Relaxed structures from a DFT study of Nb on Mo's site beside an adatom of H in free-standing monolayer 2H-MoSe2

They can include metastable forms and reference structures, such as a clean host or a free molecule. Learned potentials proposed many of the starting structures, and made any amorphous part.

A slab (HMo35NbSe72), relaxed in r2SCAN+rVV10:
109
Lattice="19.822 0 0 -9.911 17.1663 0 0 0 19" pbc="T T F"
Se 0 1.937 7.74
Se 6.603 1.91 7.728
Se 9.908 1.91 7.717
Se 13.213 1.909 7.719
Se 16.52 1.906 7.738
Se -1.658 4.775 7.727
Se 1.654 4.775 7.732
Se 4.953 4.768 7.727
Se 8.256 4.77 7.717
Se 11.56 4.77 7.715
Se 14.864 4.769 7.719
Se -3.308 7.634 7.715
Se -0.004 7.632 7.718
Se 3.301 7.633 7.717
Se 6.605 7.631 7.718
Se 9.908 7.631 7.717
Se 13.211 7.631 7.716
Se -4.959 10.492 7.719
Se -1.657 10.495 7.716
Se 1.647 10.493 7.715
Se 4.95 10.491 7.717
Se 8.258 10.493 7.726
Se 11.558 10.492 7.728
Se 6.602 13.346 7.732
Se -6.615 13.35 7.743
Se -3.314 13.357 7.727
Se -0.007 13.354 7.716
Se 3.299 13.353 7.718
Se -4.958 16.22 7.743
Se -1.655 16.215 7.719
Se 1.646 16.213 7.715
Se 4.947 16.214 7.727
Se 8.234 16.197 7.74
Se 3.298 1.905 7.754
Se 9.91 13.357 7.754
Se -8.228 16.194 7.757
Nb 0.002 -0.001 9.432
Mo 3.327 0.009 9.422
Mo 6.619 0.003 9.387
Mo 9.909 0.001 9.374
Mo 13.2 0 9.377
Mo 16.492 0.001 9.397
Mo -1.666 2.883 9.397
Mo 1.662 2.885 9.405
Mo 4.959 2.866 9.394
Mo 8.26 2.865 9.377
Mo 11.559 2.864 9.373
Mo 14.86 2.864 9.382
Mo -3.311 5.734 9.377
Mo -0.003 5.733 9.383
Mo 3.305 5.735 9.382
Mo 6.607 5.725 9.377
Mo 9.909 5.723 9.373
Mo 13.21 5.724 9.373
Mo -4.958 8.584 9.374
Mo -1.657 8.588 9.373
Mo 1.648 8.589 9.374
Mo 4.951 8.585 9.375
Mo 8.256 8.581 9.377
Mo 11.56 8.58 9.377
Mo -3.307 11.445 9.378
Mo -0.005 11.447 9.372
Mo 3.297 11.444 9.374
Mo 6.597 11.436 9.382
Mo 9.908 11.438 9.394
Mo 13.217 11.432 9.387
Mo -4.955 14.305 9.395
Mo -1.654 14.307 9.378
Mo 1.645 14.306 9.373
Mo 4.944 14.302 9.383
Mo 8.243 14.284 9.405
Mo 11.566 14.28 9.422
Se 6.619 1.914 11.043
Se 9.912 1.91 11.032
Se 13.205 1.91 11.034
Se 16.502 1.917 11.048
Se -1.666 4.797 11.043
Se 1.657 4.801 11.047
Se 4.96 4.782 11.04
Se 8.26 4.772 11.033
Se 11.56 4.77 11.03
Se 14.859 4.775 11.033
Se -3.308 7.637 11.033
Se -0.004 7.642 11.034
Se 3.301 7.641 11.035
Se 6.604 7.631 11.033
Se 9.908 7.626 11.033
Se 13.213 7.627 11.032
Se -4.95 10.481 11.038
Se -1.653 10.493 11.032
Se 1.645 10.494 11.031
Se 4.943 10.487 11.035
Se 8.249 10.48 11.04
Se 11.562 10.477 11.043
Se -3.297 13.347 11.04
Se 3.29 13.349 11.034
Se 6.582 13.33 11.047
Se -0.003 13.351 11.032
Se -1.641 16.212 11.038
Se 1.643 16.212 11.033
Se 4.923 16.21 11.043
Se 3.316 1.932 11.064
Se -0.007 2.01 11.086
Se -6.587 13.315 11.059
Se 9.896 13.328 11.064
Se -4.914 16.213 11.059
Se 8.166 16.167 11.086
Se -8.098 16.119 11.167
H -9.533 16.948 11.285

A slab (HMo35NbSe72), relaxed in r2SCAN+rVV10:
109
Lattice="19.822 0 0 -9.911 17.1663 0 0 0 19" pbc="T T F"
Se 3.305 1.907 7.184
Se 6.608 1.907 7.172
Se 9.909 1.907 7.172
Se 13.21 1.907 7.182
Se 16.51 1.918 7.184
Se 0.008 1.958 7.153
Se -1.655 4.777 7.18
Se 1.658 4.783 7.173
Se 4.956 4.769 7.172
Se 8.258 4.767 7.171
Se 11.56 4.767 7.173
Se 14.863 4.772 7.176
Se -3.304 7.632 7.171
Se 0.001 7.633 7.171
Se 3.304 7.633 7.17
Se 6.607 7.627 7.172
Se 9.91 7.626 7.173
Se 13.214 7.628 7.173
Se -4.952 10.488 7.171
Se -1.65 10.491 7.17
Se 1.652 10.491 7.17
Se 4.951 10.483 7.172
Se 8.258 10.485 7.182
Se 11.565 10.484 7.176
Se -6.601 13.343 7.18
Se -3.3 13.349 7.171
Se 6.598 13.331 7.176
Se 9.916 13.338 7.184
Se 0.001 13.35 7.17
Se 3.303 13.35 7.178
Se -8.211 16.193 7.154
Se -4.939 16.21 7.173
Se -1.648 16.21 7.169
Se 1.644 16.212 7.172
Se 4.933 16.213 7.175
Se 8.234 16.197 7.23
Nb 0.075 0.043 8.845
Mo 9.908 -0.001 8.83
Mo -1.661 2.876 8.841
Mo 1.66 2.889 8.837
Mo 4.961 2.864 8.831
Mo 8.259 2.86 8.829
Mo 11.556 2.862 8.832
Mo 14.86 2.87 8.84
Mo -3.309 5.732 8.833
Mo 0.004 5.732 8.832
Mo 3.309 5.732 8.83
Mo 6.607 5.721 8.829
Mo 9.909 5.72 8.83
Mo 13.21 5.723 8.831
Mo -4.954 8.583 8.83
Mo -1.651 8.586 8.829
Mo 1.652 8.586 8.829
Mo 4.954 8.58 8.83
Mo 8.258 8.575 8.833
Mo 11.562 8.577 8.831
Mo -6.6 11.433 8.833
Mo -3.3 11.442 8.829
Mo 0.001 11.444 8.828
Mo 3.302 11.438 8.831
Mo 6.593 11.43 8.839
Mo 9.917 11.433 8.84
Mo -8.25 14.288 8.841
Mo -4.944 14.302 8.832
Mo -1.648 14.303 8.829
Mo 1.647 14.305 8.831
Mo 4.953 14.303 8.837
Mo -6.578 17.158 8.837
Mo -3.292 17.164 8.83
Mo 3.285 17.16 8.839
Mo 16.441 0.027 8.85
Mo 8.245 14.223 8.85
Se 8.23 16.195 10.382
Se 3.312 1.911 10.486
Se 6.611 1.907 10.487
Se 9.906 1.907 10.488
Se 13.201 1.911 10.492
Se 16.505 1.936 10.502
Se 0.014 1.976 10.527
Se -1.655 4.787 10.49
Se 1.662 4.791 10.492
Se 4.958 4.77 10.487
Se 8.258 4.767 10.486
Se 11.558 4.769 10.489
Se 14.86 4.781 10.492
Se -3.303 7.636 10.489
Se 0.001 7.637 10.488
Se 3.303 7.633 10.488
Se 6.605 7.624 10.488
Se 9.911 7.624 10.489
Se 13.215 7.629 10.488
Se -4.948 10.486 10.489
Se -1.649 10.491 10.486
Se 1.649 10.49 10.488
Se 4.944 10.476 10.493
Se 8.257 10.476 10.492
Se 11.571 10.477 10.492
Se -6.592 13.338 10.49
Se -3.296 13.347 10.488
Se -0.001 13.348 10.488
Se 3.295 13.346 10.488
Se 6.581 13.316 10.507
Se 9.93 13.324 10.503
Se -8.192 16.189 10.527
Se -4.93 16.209 10.492
Se -1.648 16.209 10.488
Se 1.634 16.208 10.493
Se 4.912 16.207 10.507
H 8.055 16.094 11.847

A slab (HMo35NbSe72), relaxed in r2SCAN+rVV10:
109
Lattice="19.822 0 0 -9.911 17.1663 0 0 0 19" pbc="T T F"
Se 3.317 1.901 7.184
Se 6.621 1.901 7.171
Se 9.921 1.902 7.171
Se 13.222 1.902 7.181
Se 16.522 1.912 7.184
Se 0.02 1.952 7.153
Se -1.643 4.771 7.179
Se 1.671 4.777 7.172
Se 4.969 4.763 7.171
Se 8.271 4.762 7.17
Se 11.572 4.762 7.172
Se 14.875 4.766 7.175
Se -3.291 7.627 7.17
Se 0.013 7.628 7.17
Se 3.316 7.628 7.169
Se 6.62 7.621 7.171
Se 9.922 7.621 7.172
Se 13.227 7.623 7.172
Se -4.94 10.482 7.17
Se -1.638 10.485 7.169
Se 1.664 10.486 7.169
Se 4.964 10.478 7.172
Se 8.27 10.48 7.182
Se 11.576 10.479 7.176
Se -6.589 13.338 7.18
Se -3.287 13.344 7.17
Se 0.014 13.345 7.169
Se 3.316 13.345 7.178
Se 6.61 13.325 7.176
Se 9.928 13.332 7.185
Se -8.199 16.187 7.153
Se -4.927 16.204 7.172
Se -1.636 16.204 7.169
Se 1.657 16.206 7.172
Se 4.946 16.208 7.175
Se 8.245 16.191 7.23
Nb 0.087 0.037 8.845
Mo 16.453 0.022 8.85
Mo -1.649 2.87 8.84
Mo 1.673 2.884 8.837
Mo 4.973 2.858 8.83
Mo 8.271 2.855 8.828
Mo 11.568 2.857 8.831
Mo 14.872 2.865 8.839
Mo -3.296 5.727 8.832
Mo 0.016 5.727 8.831
Mo 3.321 5.727 8.829
Mo 6.62 5.716 8.828
Mo 9.922 5.715 8.829
Mo 13.223 5.718 8.83
Mo -4.941 8.578 8.829
Mo -1.639 8.58 8.828
Mo 1.664 8.581 8.828
Mo 4.966 8.574 8.829
Mo 8.27 8.57 8.832
Mo 11.575 8.572 8.831
Mo -6.588 11.428 8.832
Mo -3.288 11.437 8.828
Mo 0.014 11.439 8.827
Mo 3.314 11.433 8.831
Mo 6.606 11.425 8.839
Mo 9.929 11.427 8.84
Mo -8.238 14.283 8.841
Mo -4.932 14.297 8.831
Mo -1.636 14.297 8.828
Mo 1.659 14.3 8.831
Mo 4.966 14.298 8.838
Mo -6.566 17.153 8.837
Mo -3.279 17.159 8.829
Mo 0.01 17.16 8.829
Mo 3.297 17.155 8.838
Mo 8.257 14.218 8.851
Se 8.241 16.19 10.383
Se 3.324 1.906 10.485
Se 6.623 1.901 10.486
Se 9.918 1.902 10.487
Se 13.213 1.906 10.491
Se 16.517 1.931 10.502
Se 0.026 1.971 10.527
Se -1.643 4.782 10.489
Se 1.674 4.786 10.491
Se 4.97 4.765 10.486
Se 8.27 4.761 10.485
Se 11.571 4.764 10.488
Se 14.872 4.776 10.491
Se -3.29 7.631 10.488
Se 0.013 7.631 10.487
Se 3.315 7.628 10.487
Se 6.617 7.618 10.488
Se 9.923 7.618 10.488
Se 13.228 7.624 10.487
Se -4.936 10.481 10.489
Se -1.637 10.486 10.485
Se 1.661 10.484 10.487
Se 4.956 10.47 10.493
Se 8.269 10.47 10.492
Se 11.584 10.472 10.492
Se -6.58 13.333 10.49
Se -3.284 13.342 10.487
Se 0.011 13.343 10.487
Se 3.307 13.34 10.488
Se 6.593 13.31 10.508
Se 9.943 13.318 10.503
Se -8.18 16.184 10.527
Se -4.918 16.203 10.491
Se -1.636 16.203 10.487
Se 1.646 16.203 10.492
Se 4.924 16.202 10.507
H 8.063 16.091 11.847

A slab (HMo35NbSe72), relaxed in HSE06:
109
Lattice="19.6876 0 0 -9.8438 17.05 0 0 0 19" pbc="T T F"
Se 6.561 1.896 7.728
Se 9.844 1.895 7.719
Se 13.127 1.896 7.728
Se -1.645 4.733 7.745
Se 1.645 4.733 7.746
Se 4.922 4.734 7.729
Se 8.203 4.736 7.718
Se 11.484 4.736 7.718
Se 14.765 4.734 7.729
Se -3.281 7.577 7.72
Se 0 7.569 7.729
Se 3.282 7.577 7.72
Se 6.563 7.577 7.717
Se 9.844 7.578 7.715
Se 13.125 7.577 7.717
Se -4.919 10.417 7.715
Se -1.639 10.416 7.717
Se 1.64 10.416 7.717
Se 4.92 10.417 7.715
Se 8.204 10.42 7.719
Se 11.484 10.42 7.72
Se -6.559 13.256 7.728
Se -3.281 13.26 7.72
Se 0 13.259 7.716
Se 3.281 13.26 7.72
Se 6.559 13.257 7.728
Se 9.844 13.267 7.739
Se -8.176 16.092 7.741
Se -4.915 16.105 7.733
Se -1.638 16.102 7.719
Se 1.639 16.102 7.719
Se 4.915 16.105 7.734
Se 8.176 16.092 7.741
Se 0 1.936 7.76
Se 3.277 1.894 7.757
Se 16.411 1.894 7.757
Nb 0 0.004 9.428
Mo 3.309 0.001 9.4
Mo 9.844 -0.002 9.369
Mo 16.378 0.001 9.4
Mo 4.929 2.845 9.388
Mo 8.206 2.844 9.371
Mo 11.481 2.844 9.371
Mo 14.759 2.845 9.388
Mo 1.662 2.861 9.419
Mo 18.026 2.862 9.419
Mo 0 5.686 9.391
Mo 3.29 5.695 9.381
Mo 6.566 5.685 9.371
Mo 9.844 5.685 9.366
Mo 13.121 5.685 9.371
Mo 16.397 5.695 9.381
Mo -4.922 8.526 9.367
Mo -1.641 8.526 9.372
Mo 1.642 8.526 9.372
Mo 4.922 8.526 9.367
Mo 8.204 8.524 9.366
Mo 11.484 8.524 9.366
Mo -6.556 11.357 9.37
Mo -3.279 11.363 9.367
Mo 0 11.365 9.366
Mo 3.279 11.363 9.367
Mo 6.556 11.357 9.37
Mo 9.844 11.363 9.375
Mo -8.191 14.186 9.391
Mo -4.914 14.203 9.377
Mo -1.637 14.206 9.368
Mo 1.638 14.206 9.368
Mo 4.914 14.203 9.377
Mo 8.191 14.187 9.391
Mo -3.268 17.048 9.376
Mo 3.269 17.048 9.376
Se 6.578 1.895 11.027
Se 9.844 1.894 11.02
Se 13.11 1.895 11.027
Se 4.935 4.747 11.03
Se 8.208 4.739 11.019
Se 11.48 4.739 11.019
Se 14.753 4.747 11.03
Se -1.664 4.777 11.048
Se 1.663 4.777 11.048
Se -3.287 7.592 11.025
Se 0 7.59 11.028
Se 3.287 7.591 11.025
Se 6.565 7.581 11.017
Se 9.844 7.578 11.016
Se 13.122 7.581 11.017
Se -4.917 10.415 11.02
Se -1.639 10.421 11.019
Se 1.639 10.421 11.019
Se 4.917 10.415 11.02
Se 8.201 10.413 11.019
Se 11.487 10.413 11.019
Se -6.545 13.237 11.029
Se 6.545 13.237 11.029
Se 9.844 13.245 11.034
Se -3.272 13.254 11.021
Se 0 13.257 11.018
Se 3.273 13.254 11.021
Se -4.89 16.094 11.035
Se -1.631 16.097 11.022
Se 1.631 16.097 11.022
Se 4.89 16.094 11.035
Se 3.311 1.896 11.052
Se 16.377 1.896 11.052
Se -8.117 16.046 11.074
Se 8.118 16.047 11.074
Se 0 2.094 11.158
H -0.002 0.456 11.285

A slab (HMo35NbSe72), relaxed in HSE06:
109
Lattice="19.6876 0 0 -9.8438 17.05 0 0 0 19" pbc="T T F"
Se 0.007 1.948 7.162
Se 3.282 1.895 7.194
Se 6.564 1.895 7.181
Se 9.843 1.895 7.182
Se 13.121 1.895 7.194
Se 16.397 1.905 7.197
Se -1.644 4.745 7.191
Se 4.924 4.738 7.181
Se 8.203 4.736 7.181
Se 11.483 4.736 7.183
Se 14.762 4.74 7.187
Se 1.648 4.753 7.182
Se -3.281 7.581 7.181
Se 0.001 7.582 7.18
Se 3.282 7.583 7.179
Se 6.563 7.576 7.182
Se 9.843 7.576 7.182
Se 13.126 7.577 7.183
Se -4.918 10.417 7.181
Se -1.639 10.42 7.18
Se 1.641 10.421 7.18
Se 4.918 10.413 7.183
Se 8.202 10.415 7.193
Se 11.487 10.413 7.186
Se 6.552 13.241 7.188
Se 9.849 13.247 7.196
Se -6.557 13.253 7.191
Se -3.278 13.259 7.181
Se 0.001 13.261 7.18
Se 3.282 13.261 7.19
Se -8.153 16.082 7.162
Se -4.905 16.1 7.181
Se -1.636 16.101 7.179
Se 1.634 16.102 7.184
Se 4.9 16.104 7.189
Se 8.175 16.086 7.241
Nb 0.074 0.043 8.847
Mo 6.575 -0.001 8.832
Mo 9.841 0 8.833
Mo 4.928 2.845 8.833
Mo 8.204 2.842 8.831
Mo 11.478 2.844 8.836
Mo -1.651 2.857 8.845
Mo 1.65 2.873 8.839
Mo 14.76 2.853 8.844
Mo -3.286 5.695 8.836
Mo 0.004 5.695 8.835
Mo 3.287 5.695 8.832
Mo 6.563 5.683 8.831
Mo 9.843 5.682 8.832
Mo 13.121 5.685 8.834
Mo -4.919 8.526 8.832
Mo -1.64 8.528 8.831
Mo 1.641 8.529 8.831
Mo 4.921 8.523 8.833
Mo 8.203 8.518 8.835
Mo 11.485 8.52 8.834
Mo -6.554 11.356 8.836
Mo -3.278 11.365 8.831
Mo 0.001 11.368 8.831
Mo 3.279 11.362 8.835
Mo 6.548 11.353 8.843
Mo 9.851 11.355 8.843
Mo -4.911 14.206 8.835
Mo -1.637 14.206 8.831
Mo 1.635 14.209 8.835
Mo 4.92 14.207 8.844
Mo 11.492 14.19 8.845
Mo -6.531 17.042 8.839
Mo 3.262 17.044 8.844
Mo 16.328 0.029 8.857
Mo 8.189 14.125 8.856
Se 8.172 16.084 10.379
Se 3.29 1.899 10.479
Se 6.566 1.895 10.482
Se 9.838 1.895 10.484
Se 13.111 1.9 10.489
Se 16.393 1.927 10.5
Se 0.015 1.966 10.524
Se 4.925 4.739 10.482
Se 8.202 4.735 10.481
Se 11.48 4.739 10.485
Se -1.643 4.756 10.486
Se 1.651 4.76 10.487
Se 14.76 4.751 10.489
Se -3.28 7.586 10.485
Se 0.001 7.586 10.484
Se 3.281 7.582 10.484
Se 6.561 7.573 10.484
Se 9.844 7.573 10.484
Se 13.126 7.578 10.483
Se -4.914 10.416 10.485
Se -1.638 10.421 10.482
Se 1.637 10.419 10.484
Se 4.91 10.405 10.49
Se 8.201 10.404 10.488
Se 11.495 10.406 10.488
Se -6.547 13.248 10.486
Se 6.536 13.224 10.505
Se 9.864 13.232 10.5
Se -3.274 13.258 10.484
Se -0.002 13.258 10.484
Se 3.272 13.256 10.486
Se -8.134 16.08 10.523
Se -4.897 16.1 10.488
Se -1.638 16.1 10.484
Se 1.622 16.099 10.49
Se 4.877 16.097 10.507
H 8.005 15.985 11.838

A slab (HMo35NbSe72, charge -1, net moment 1 μB), relaxed in r2SCAN+rVV10:
109
Lattice="19.822 0 0 -9.911 17.1663 0 0 0 19" pbc="T T F"
Se 9.905 1.905 7.244
Se 13.212 1.908 7.237
Se 16.52 1.94 7.22
Se 11.561 4.773 7.244
Se 14.868 4.783 7.242
Se -1.655 16.206 7.248
Se 1.635 16.202 7.237
Se 4.92 16.19 7.214
Se 0.005 1.924 7.268
Se 3.297 1.904 7.275
Se 6.601 1.905 7.256
Se -1.646 4.776 7.262
Se 1.655 4.774 7.267
Se 4.951 4.768 7.262
Se 8.255 4.769 7.253
Se -3.299 7.636 7.252
Se 0.004 7.634 7.26
Se 3.304 7.634 7.263
Se 6.605 7.631 7.262
Se 9.908 7.633 7.255
Se 13.216 7.635 7.25
Se -4.952 10.492 7.255
Se -1.648 10.491 7.256
Se 1.654 10.49 7.261
Se 4.958 10.493 7.269
Se 8.256 10.494 7.27
Se 11.564 10.494 7.262
Se -6.607 13.348 7.268
Se -3.304 13.349 7.256
Se 0 13.345 7.252
Se 3.308 13.344 7.262
Se 6.622 13.35 7.292
Se 9.901 13.362 7.299
Se -8.242 16.198 7.276
Se -4.952 16.208 7.261
Se 8.234 16.189 7.299
Mo 16.445 0.034 8.836
Mo -1.657 2.876 8.922
Mo 1.659 2.88 8.933
Mo 4.957 2.861 8.92
Mo 8.259 2.859 8.906
Mo 11.56 2.861 8.894
Mo 14.866 2.874 8.89
Mo -3.306 5.733 8.908
Mo 0.001 5.734 8.921
Mo 3.305 5.731 8.921
Mo 6.607 5.722 8.915
Mo 9.911 5.721 8.906
Mo 13.214 5.725 8.901
Mo -4.952 8.585 8.909
Mo -1.65 8.588 8.914
Mo 1.652 8.588 8.92
Mo 4.954 8.584 8.922
Mo 8.259 8.58 8.919
Mo 11.566 8.581 8.911
Mo -6.597 11.437 8.919
Mo -3.299 11.442 8.913
Mo 0.001 11.444 8.914
Mo 3.3 11.442 8.922
Mo 6.604 11.437 8.935
Mo 9.914 11.43 8.927
Mo -8.242 14.285 8.943
Mo -4.947 14.299 8.92
Mo -1.649 14.302 8.91
Mo 1.647 14.304 8.907
Mo 4.954 14.301 8.922
Mo -6.581 17.162 8.93
Mo -3.295 17.161 8.912
Mo -0.003 17.162 8.901
Mo 3.284 17.156 8.887
Nb 0.003 -0.001 8.98
Mo 8.256 14.286 8.982
Se 13.215 1.905 10.54
Se 16.51 1.899 10.546
Se 4.946 16.229 10.546
Se 3.31 1.91 10.581
Se 6.614 1.905 10.568
Se 9.915 1.906 10.556
Se -0.001 1.967 10.622
Se -1.661 4.782 10.572
Se 1.656 4.787 10.582
Se 4.958 4.769 10.574
Se 8.263 4.764 10.564
Se 11.565 4.763 10.556
Se 14.864 4.767 10.558
Se -3.304 7.633 10.568
Se -0.002 7.637 10.577
Se 3.303 7.634 10.579
Se 6.608 7.625 10.574
Se 9.915 7.622 10.567
Se 13.218 7.625 10.564
Se -4.946 10.484 10.572
Se -1.65 10.492 10.572
Se 1.648 10.493 10.578
Se 4.947 10.484 10.584
Se 8.261 10.478 10.585
Se 11.574 10.477 10.575
Se -6.586 13.335 10.587
Se -3.294 13.347 10.572
Se 6.58 13.334 10.603
Se 9.931 13.317 10.595
Se 0.001 13.352 10.568
Se 3.295 13.356 10.573
Se -8.194 16.191 10.621
Se -4.931 16.207 10.579
Se -1.644 16.21 10.566
Se 1.648 16.214 10.559
Se 8.307 16.137 10.799
H 9.302 15.522 11.786

A slab (HMo35NbSe72, charge -1, net moment 1 μB), relaxed in r2SCAN+rVV10:
109
Lattice="19.822 0 0 -9.911 17.1663 0 0 0 19" pbc="T T F"
Se 0.006 1.955 7.225
Se -8.214 16.192 7.226
Se 3.306 1.907 7.262
Se 6.611 1.905 7.262
Se 9.914 1.905 7.266
Se 13.218 1.904 7.273
Se 16.52 1.893 7.29
Se -1.657 4.774 7.269
Se 1.656 4.785 7.258
Se 4.957 4.772 7.262
Se 8.261 4.769 7.265
Se 11.566 4.768 7.269
Se 14.869 4.763 7.275
Se -3.304 7.631 7.269
Se -0.002 7.634 7.264
Se 3.303 7.636 7.262
Se 6.608 7.632 7.267
Se 9.912 7.631 7.27
Se 13.216 7.63 7.272
Se -4.953 10.488 7.269
Se -1.652 10.49 7.266
Se 1.65 10.492 7.266
Se 4.951 10.49 7.266
Se 8.259 10.494 7.274
Se 11.561 10.495 7.276
Se -6.605 13.343 7.271
Se -3.3 13.346 7.265
Se 0.001 13.348 7.266
Se 3.303 13.35 7.272
Se 6.605 13.35 7.285
Se 9.9 13.358 7.291
Se -4.938 16.206 7.258
Se -1.646 16.207 7.262
Se 1.65 16.208 7.265
Se 4.954 16.209 7.284
Se 8.217 16.187 7.271
Nb 0.023 0.013 8.881
Mo -1.651 2.872 8.926
Mo 1.662 2.886 8.913
Mo 4.96 2.863 8.915
Mo 8.261 2.86 8.92
Mo 11.563 2.86 8.925
Mo 14.865 2.858 8.934
Mo -3.304 5.73 8.928
Mo 0.002 5.73 8.921
Mo 3.306 5.732 8.918
Mo 6.608 5.723 8.92
Mo 9.912 5.722 8.924
Mo 13.216 5.722 8.927
Mo -4.953 8.584 8.928
Mo -1.651 8.586 8.924
Mo 1.65 8.586 8.922
Mo 4.952 8.584 8.923
Mo 8.259 8.582 8.926
Mo 11.563 8.583 8.928
Mo -6.599 11.438 8.929
Mo -3.301 11.442 8.925
Mo -0.001 11.443 8.923
Mo 3.299 11.441 8.926
Mo 6.595 11.432 8.928
Mo 9.908 11.443 8.936
Mo -8.249 14.299 8.928
Mo -4.947 14.302 8.922
Mo -1.649 14.301 8.922
Mo 1.647 14.302 8.926
Mo 4.944 14.298 8.94
Mo -6.58 17.161 8.913
Mo -3.294 17.162 8.918
Mo -0.001 17.162 8.922
Mo 3.288 17.16 8.927
Mo 8.236 14.294 8.964
Mo 6.587 17.15 8.964
Se 0.013 1.938 10.593
Se 3.305 1.907 10.563
Se 6.607 1.906 10.574
Se 9.909 1.905 10.578
Se 13.209 1.904 10.586
Se 16.523 1.918 10.592
Se -1.649 4.775 10.581
Se 1.657 4.778 10.576
Se 4.955 4.768 10.574
Se 8.258 4.766 10.577
Se 11.562 4.767 10.581
Se 14.868 4.771 10.585
Se -3.301 7.633 10.585
Se 0.001 7.632 10.58
Se 3.302 7.631 10.579
Se 6.605 7.627 10.579
Se 9.91 7.628 10.582
Se 13.216 7.629 10.583
Se -4.949 10.489 10.586
Se -1.651 10.49 10.582
Se 1.648 10.488 10.581
Se 4.946 10.481 10.587
Se 8.254 10.485 10.587
Se 11.566 10.489 10.586
Se -6.599 13.35 10.582
Se -3.3 13.35 10.58
Se -0.003 13.348 10.581
Se 3.29 13.343 10.589
Se 6.584 13.328 10.603
Se 9.923 13.349 10.594
Se -8.225 16.207 10.593
Se -4.943 16.211 10.577
Se -1.65 16.209 10.579
Se 1.64 16.208 10.585
Se 4.924 16.204 10.603
Se 8.166 16.158 10.696
H 7.148 15.565 11.775

A slab (HMo35NbSe72, charge -1, net moment 1 μB), relaxed in r2SCAN+rVV10:
109
Lattice="19.822 0 0 -9.911 17.1663 0 0 0 19" pbc="T T F"
Se 6.604 7.624 7.65
Se 4.939 10.481 7.647
Se 6.569 13.336 7.65
Se -0.008 1.922 7.698
Se 3.295 1.897 7.69
Se 6.604 1.901 7.67
Se 9.913 1.902 7.67
Se 13.218 1.9 7.686
Se 16.523 1.894 7.718
Se -1.655 4.766 7.682
Se 1.649 4.77 7.67
Se 4.95 4.761 7.662
Se 8.258 4.761 7.658
Se 11.565 4.762 7.662
Se 14.87 4.765 7.671
Se -3.3 7.631 7.661
Se -0.002 7.63 7.661
Se 3.297 7.627 7.653
Se 9.914 7.624 7.65
Se 13.221 7.627 7.656
Se -4.947 10.491 7.66
Se -1.649 10.493 7.662
Se 1.648 10.494 7.66
Se 8.26 10.49 7.652
Se 11.577 10.483 7.654
Se 9.943 13.337 7.654
Se -6.597 13.353 7.679
Se -3.297 13.352 7.669
Se 0.002 13.354 7.67
Se 3.301 13.362 7.679
Se -8.25 16.206 7.697
Se -4.952 16.21 7.681
Se -1.647 16.21 7.673
Se 1.659 16.213 7.683
Se 4.967 16.227 7.718
Se 8.225 16.193 7.755
Mo 1.662 2.887 9.344
Mo 4.957 2.861 9.328
Mo 8.259 2.859 9.321
Mo 11.559 2.862 9.328
Mo 14.856 2.875 9.343
Mo -3.306 5.736 9.328
Mo 0.001 5.734 9.328
Mo 3.304 5.731 9.317
Mo 6.606 5.72 9.311
Mo 9.91 5.721 9.311
Mo 13.214 5.726 9.318
Mo -4.951 8.585 9.316
Mo -1.65 8.587 9.319
Mo 1.65 8.586 9.315
Mo 4.949 8.578 9.307
Mo 8.259 8.577 9.303
Mo 11.567 8.577 9.309
Mo -6.595 11.434 9.321
Mo -3.297 11.442 9.322
Mo 0 11.444 9.322
Mo 3.299 11.439 9.319
Mo 6.586 11.422 9.303
Mo 9.927 11.43 9.309
Mo 8.26 14.209 9.28
Mo -4.939 14.298 9.334
Mo -1.647 14.301 9.329
Mo 1.645 14.301 9.335
Mo 4.941 14.306 9.349
Mo -3.294 17.162 9.331
Mo 0 17.164 9.332
Nb 0.011 0.009 9.417
Mo 13.206 0.001 9.355
Mo 16.487 0.023 9.414
Mo -1.663 2.887 9.363
Mo -8.239 14.289 9.351
Mo -6.585 17.16 9.352
Se 3.313 1.913 10.993
Se 6.611 1.909 10.982
Se 9.906 1.91 10.983
Se 13.201 1.919 10.999
Se 0.02 1.999 11.049
Se 16.489 1.968 11.027
Se -1.656 4.804 10.997
Se 1.661 4.796 10.988
Se 4.958 4.775 10.974
Se 8.258 4.772 10.97
Se 11.558 4.776 10.975
Se 14.858 4.791 10.986
Se -3.303 7.642 10.979
Se 0.002 7.641 10.979
Se 3.305 7.635 10.971
Se 6.608 7.629 10.962
Se 9.909 7.629 10.964
Se 13.214 7.633 10.971
Se -4.948 10.485 10.978
Se -1.649 10.49 10.979
Se 1.651 10.487 10.976
Se 4.949 10.475 10.97
Se 8.257 10.482 10.954
Se 11.568 10.477 10.971
Se -6.584 13.33 10.991
Se -3.293 13.342 10.987
Se -0.003 13.343 10.989
Se 3.29 13.337 10.991
Se 6.585 13.305 10.975
Se 9.938 13.321 10.983
Se -8.199 16.182 11.049
Se -4.932 16.205 10.996
Se -1.648 16.208 10.988
Se 1.638 16.207 10.997
Se 4.922 16.201 11.029
H 8.211 15.028 11.233
Se 8.221 16.54 11.353
